Relaxed structures: Sb(0001) on BaO-ended BaZrO3(001) (cubic perovskite structure)

The metal film is strained to fit the substrate, and the learned potential PET-MAD placed it. DFT then relaxed the substrate's upper half and the film's two nearest planes, with the rest of the film rigid.

The strained film alone (48 Sb atoms), relaxed in r2SCAN+rVV10:
48
Lattice="4.1933 0 0 0 29.353 0 0 0 30.0556" pbc="T T F"
Sb 1.662 0.043 15.207
Sb 3.761 3.711 15.209
Sb 1.661 7.376 15.21
Sb 3.761 11.049 15.207
Sb 1.665 14.717 15.216
Sb 3.76 18.388 15.21
Sb 1.661 22.06 15.211
Sb 3.761 25.73 15.203
Sb 1.664 2.481 16.768
Sb 3.76 6.15 16.767
Sb 1.664 9.817 16.762
Sb 3.762 13.484 16.766
Sb 1.664 17.159 16.765
Sb 3.759 20.828 16.762
Sb 1.663 24.501 16.764
Sb 3.76 28.166 16.763
Sb 3.761 1.213 19.202
Sb 1.664 4.882 19.202
Sb 3.761 8.551 19.202
Sb 1.664 12.22 19.202
Sb 3.761 15.889 19.202
Sb 1.664 19.559 19.202
Sb 3.761 23.228 19.202
Sb 1.664 26.897 19.202
Sb 3.761 3.659 20.712
Sb 1.664 7.328 20.712
Sb 3.761 10.997 20.712
Sb 1.664 14.667 20.712
Sb 3.761 18.336 20.712
Sb 1.664 22.005 20.712
Sb 3.761 25.674 20.712
Sb 1.664 29.343 20.712
Sb 1.664 2.436 22.983
Sb 3.761 6.105 22.983
Sb 1.664 9.774 22.983
Sb 3.761 13.444 22.983
Sb 1.664 17.113 22.983
Sb 3.761 20.782 22.983
Sb 1.664 24.451 22.983
Sb 3.761 28.12 22.983
Sb 3.761 1.213 24.494
Sb 1.664 4.882 24.494
Sb 3.761 8.551 24.494
Sb 1.664 12.22 24.494
Sb 3.761 15.889 24.494
Sb 1.664 19.559 24.494
Sb 3.761 23.228 24.494
Sb 1.664 26.897 24.494

The substrate's slab alone (14 Ba, 42 O and 14 Zr atoms), relaxed in r2SCAN+rVV10:
70
Lattice="4.1933 0 0 0 29.353 0 0 0 30.0556" pbc="T T F"
O 2.096 0 5.5
O 0 2.097 5.503
Zr 2.097 2.097 5.516
O 2.096 4.193 5.5
O 0 6.29 5.503
Zr 2.097 6.29 5.516
O 2.096 8.386 5.5
O 0 10.483 5.503
Zr 2.097 10.483 5.516
O 2.096 12.58 5.5
O 0 14.676 5.503
Zr 2.097 14.677 5.516
O 2.096 16.773 5.5
O 0 18.87 5.503
Zr 2.097 18.87 5.516
O 2.096 20.966 5.5
O 0 23.063 5.503
Zr 2.097 23.063 5.516
O 2.096 25.16 5.5
O 0 27.256 5.503
Zr 2.097 27.257 5.516
Ba 0 0 7.491
O 2.097 2.097 7.491
Ba 0 4.193 7.491
O 2.097 6.29 7.491
Ba 0 8.387 7.491
O 2.097 10.483 7.491
Ba 0 12.58 7.491
O 2.097 14.677 7.491
Ba 0 16.773 7.491
O 2.097 18.87 7.491
Ba 0 20.966 7.491
O 2.097 23.063 7.491
Ba 0 25.16 7.491
O 2.097 27.256 7.491
O 2.097 0 9.643
O 0 2.095 9.644
O 2.097 4.193 9.643
O 0 6.288 9.644
O 2.097 8.386 9.643
O 0 10.482 9.644
O 2.097 12.58 9.643
O 0 14.675 9.644
O 2.097 16.773 9.643
O 0 18.868 9.644
O 2.097 20.966 9.643
O 0 23.062 9.644
O 2.097 25.159 9.643
O 0 27.255 9.644
Zr 2.095 2.101 9.67
Zr 2.095 6.294 9.67
Zr 2.095 10.487 9.67
Zr 2.095 14.68 9.67
Zr 2.095 18.874 9.67
Zr 2.095 23.067 9.67
Zr 2.095 27.26 9.67
Ba 4.187 0.019 11.555
Ba 4.187 4.212 11.555
Ba 4.187 8.405 11.555
Ba 4.187 12.599 11.555
Ba 4.187 16.792 11.555
Ba 4.187 20.985 11.555
Ba 4.187 25.178 11.555
O 2.103 2.08 11.696
O 2.102 6.273 11.696
O 2.102 10.467 11.696
O 2.102 14.66 11.696
O 2.103 18.853 11.696
O 2.103 23.047 11.696
O 2.103 27.24 11.696

The strained film alone (48 Sb atoms), relaxed in r2SCAN+rVV10:
48
Lattice="4.1933 0 0 0 29.353 0 0 0 30.0556" pbc="T T F"
Sb 1.525 0.026 13.533
Sb 3.621 3.695 13.533
Sb 1.525 7.364 13.533
Sb 3.621 11.033 13.533
Sb 1.525 14.702 13.533
Sb 3.621 18.371 13.533
Sb 1.525 22.04 13.533
Sb 3.621 25.709 13.533
Sb 1.525 2.467 15.093
Sb 3.622 6.136 15.093
Sb 1.525 9.805 15.093
Sb 3.622 13.474 15.093
Sb 1.525 17.143 15.093
Sb 3.622 20.813 15.093
Sb 1.525 24.482 15.093
Sb 3.622 28.151 15.093
Sb 3.62 1.217 17.637
Sb 1.523 4.886 17.637
Sb 3.62 8.555 17.637
Sb 1.523 12.224 17.637
Sb 3.62 15.894 17.637
Sb 1.523 19.563 17.637
Sb 3.62 23.232 17.637
Sb 1.523 26.901 17.637
Sb 3.619 3.663 19.147
Sb 1.523 7.332 19.147
Sb 3.619 11.001 19.147
Sb 1.523 14.67 19.147
Sb 3.619 18.34 19.147
Sb 1.523 22.009 19.147
Sb 3.619 25.678 19.147
Sb 1.523 29.347 19.147
Sb 1.523 2.44 21.418
Sb 3.619 6.109 21.418
Sb 1.523 9.778 21.418
Sb 3.619 13.447 21.418
Sb 1.523 17.117 21.418
Sb 3.619 20.786 21.418
Sb 1.523 24.455 21.418
Sb 3.619 28.124 21.418
Sb 3.62 1.217 22.929
Sb 1.523 4.886 22.929
Sb 3.62 8.555 22.929
Sb 1.523 12.224 22.929
Sb 3.62 15.894 22.929
Sb 1.523 19.563 22.929
Sb 3.62 23.232 22.929
Sb 1.523 26.901 22.929
